Relaxed structures: BaCu4Se3

One point defect at a time was put into BaCu4Se3: Se vacancy (3-fold site); Ba vacancy. The perfect cell has 32 atoms. Its lattice was held, and the atoms relaxed.

A neutral Se vacancy (3-fold site) in BaCu4Se3 (Cmcm), 32-atom cell, relaxed in r2SCAN:
31
Lattice="2.0478 7.5629 0 -8.1912 0 0 4.0956 0 10.3327" pbc="T T T"
Cu -6.153 1.324 0.146
Cu -2.045 1.324 0.142
Se -6.146 5.272 0.502
Se -2.055 5.27 0.494
Cu 2.047 7.551 1.315
Cu -2.05 7.538 1.356
Ba -4.104 3.63 2.509
Ba -0.006 3.633 2.524
Se -6.129 0.894 2.568
Se -2.056 0.875 2.567
Cu 0.045 0.027 3.943
Cu -4.098 0.11 4.032
Se -2.079 5.17 4.537
Se 2.045 5.244 4.609
Cu -2.162 1.159 5.144
Cu 2.211 1.185 5.185
Cu -4.069 6.229 5.306
Cu -0.058 6.199 5.303
Se 0.022 2.166 5.594
Cu -4.071 0.273 6.465
Cu 2.035 7.474 6.485
Ba -2.024 3.939 7.689
Ba 2.019 3.942 7.725
Se -0.028 6.698 7.74
Se 4.118 6.689 7.744
Cu -2.062 7.545 9.062
Cu 2.057 7.538 9.093
Se 4.095 2.306 9.636
Se -0.005 2.309 9.699
Cu -0.004 6.358 10.251
Cu 4.09 6.355 10.258

A neutral Se vacancy (3-fold site) in BaCu4Se3 (Cmcm), 32-atom cell, relaxed in PBEsol:
31
Lattice="2.025 7.4205 0 -8.1001 0 0 4.05 0 10.202" pbc="T T T"
Cu -6.079 1.319 0.136
Cu -2.024 1.319 0.139
Se -6.075 5.127 0.48
Se -2.03 5.118 0.477
Cu -2.028 7.383 1.335
Cu 2.026 7.4 1.301
Se -2.035 0.84 2.545
Se -6.061 0.858 2.543
Ba -4.057 3.535 2.491
Ba -0.003 3.546 2.48
Cu 0.028 0.019 3.883
Cu -4.054 0.082 3.963
Se -2.048 5.046 4.483
Se 2.024 5.104 4.547
Cu -2.137 1.161 5.087
Cu 2.167 1.182 5.112
Cu -4.026 6.099 5.231
Cu -0.047 6.075 5.235
Se 0.014 2.173 5.503
Cu -4.037 0.268 6.399
Cu 2.019 7.349 6.399
Ba -2.005 3.875 7.588
Ba 2.003 3.877 7.615
Se -0.026 6.598 7.645
Se 4.076 6.593 7.647
Cu -2.032 7.415 8.955
Cu 2.03 7.409 8.969
Se 4.05 2.31 9.533
Se -0.002 2.315 9.584
Cu 0.002 6.229 10.147
Cu 4.043 6.226 10.148

A neutral Ba vacancy in BaCu4Se3 (Cmcm), 32-atom cell, relaxed in r2SCAN:
{"group": "Cm", "cell": {"a": 8.191, "b": 20.665, "c": 7.835, "beta": 105.15}, "sites": [["Ba", "2a", 0.2478, 0, 0.4881], ["Ba", "4b", 0.0033, 0.2509, 0.5129], ["Cu", "4b", 0.119, 0.3134, 0.9818], ["Cu", "4b", 0.1219, 0.1854, 0.9856], ["Cu", "4b", 0.1271, 0.0614, 0.9997], ["Cu", "4b", 0.1285, 0.4374, 0.0151], ["Cu", "4b", 0.3321, 0.1317, 0.8334], ["Cu", "4b", 0.3361, 0.3728, 0.842], ["Cu", "4b", 0.4184, 0.1161, 0.1745], ["Cu", "4b", 0.4205, 0.3857, 0.1818], ["Se", "2a", 0.4016, 0, 0.1156], ["Se", "2a", 0.4064, 0.5, 0.1109], ["Se", "4b", 0.0492, 0.1021, 0.7005], ["Se", "4b", 0.0523, 0.3999, 0.7093], ["Se", "4b", 0.1973, 0.3458, 0.2901], ["Se", "4b", 0.1994, 0.1524, 0.2969], ["Se", "4b", 0.3447, 0.2515, 0.8793]]}

A neutral Ba vacancy in BaCu4Se3 (Cmcm), 32-atom cell, relaxed in PBEsol:
{"group": "Cm", "cell": {"a": 8.1, "b": 20.404, "c": 7.692, "beta": 105.26}, "sites": [["Ba", "2a", 0.2446, 0, 0.4836], ["Ba", "4b", 0.0042, 0.2513, 0.5166], ["Cu", "4b", 0.1213, 0.3126, 0.9908], ["Cu", "4b", 0.1231, 0.1852, 0.9878], ["Cu", "4b", 0.1262, 0.4371, 0.0109], ["Cu", "4b", 0.1272, 0.0614, 0.998], ["Cu", "4b", 0.3334, 0.1311, 0.8293], ["Cu", "4b", 0.3341, 0.373, 0.8397], ["Cu", "4b", 0.4167, 0.1183, 0.1715], ["Cu", "4b", 0.4204, 0.384, 0.1794], ["Se", "2a", 0.4021, 0, 0.1164], ["Se", "2a", 0.4051, 0.5, 0.1086], ["Se", "4b", 0.0473, 0.1026, 0.6941], ["Se", "4b", 0.0512, 0.401, 0.6996], ["Se", "4b", 0.1999, 0.3485, 0.3013], ["Se", "4b", 0.2009, 0.1522, 0.3042], ["Se", "4b", 0.3457, 0.2514, 0.8828]]}
